Relaxed crystal structures

Na5NiS4 (I-42m), relaxed in r2SCAN+rVV10:
{"group": "I-42m", "cell": {"a": 6.16, "c": 11.865}, "sites": [["Ni", "2a", 0, 0, 0], ["Na", "2b", 0, 0, 0.5], ["Na", "4d", 0, 0.5, 0.25], ["Na", "4e", 0, 0, 0.2664], ["S", "8i", 0.2152, 0.2152, 0.1101]]}

Na5NiS4 (I-42m), relaxed in BEEF-vdW:
{"group": "I-42m", "cell": {"a": 6.274, "c": 12.069}, "sites": [["Ni", "2a", 0, 0, 0], ["Na", "2b", 0, 0, 0.5], ["Na", "4d", 0, 0.5, 0.25], ["Na", "4e", 0, 0, 0.2642], ["S", "8i", 0.2158, 0.2158, 0.111]]}

Li2NiS2 (P-3m1), relaxed in r2SCAN+rVV10:
{"group": "P-3m1", "cell": {"a": 3.738, "c": 5.952}, "sites": [["Ni", "1a", 0, 0, 0], ["S", "2d", "1/3", "2/3", 0.2173], ["Li", "2d", "1/3", "2/3", 0.6383]]}

Ni3Cr2S6 (P-31m), relaxed in r2SCAN+rVV10:
{"group": "P-31m", "cell": {"a": 5.905, "c": 5.516}, "sites": [["Ni", "1a", 0, 0, 0], ["Ni", "2c", "1/3", "2/3", 0], ["Cr", "2d", "1/3", "2/3", 0.5], ["S", "6k", 0.3334, 0, 0.2459]]}

ZnNiS2 (Pc), relaxed in r2SCAN:
{"group": "Pc", "cell": {"a": 6.419, "b": 3.694, "c": 6.427, "beta": 103.71}, "sites": [["Zn", "2a", 0, 0.2448, 0], ["Ni", "2a", 0.494, 0.262, 0.5388], ["S", "2a", 0.1388, 0.2551, 0.3662], ["S", "2a", 0.6288, 0.24, 0.903]]}

NiIn2S4 (P-3m1), relaxed in r2SCAN+rVV10:
{"group": "P-3m1", "cell": {"a": 3.793, "c": 12.514}, "sites": [["Ni", "1a", 0, 0, 0], ["In", "2d", "1/3", "2/3", 0.2828], ["S", "2d", "1/3", "2/3", 0.0913], ["S", "2d", "1/3", "2/3", 0.6223]]}

K2NiS2 (I4/mmm), relaxed in r2SCAN+rVV10:
{"group": "I4/mmm", "cell": {"a": 4.522, "c": 14.717}, "sites": [["Ni", "2a", 0, 0, 0], ["S", "4e", 0, 0, 0.139], ["K", "4e", 0, 0, 0.3561]]}

Mg4NiS5 (R-3m), relaxed in r2SCAN+rVV10:
{"group": "R-3m", "cell": {"a": 3.627, "c": 44.21}, "sites": [["Ni", "3a", 0, 0, 0], ["Mg", "6c", 0, 0, 0.2008], ["Mg", "6c", 0, 0, 0.3978], ["S", "6c", 0, 0, 0.3035], ["S", "6c", 0, 0, 0.0985], ["S", "3b", 0, 0, 0.5]]}

NiS (P63/mmc), relaxed in r2SCAN+rVV10:
{"group": "P6_3/mmc", "cell": {"a": 3.453, "c": 5.37}, "sites": [["Ni", "2a", 0, 0, 0], ["S", "2c", "1/3", "2/3", 0.25]]}
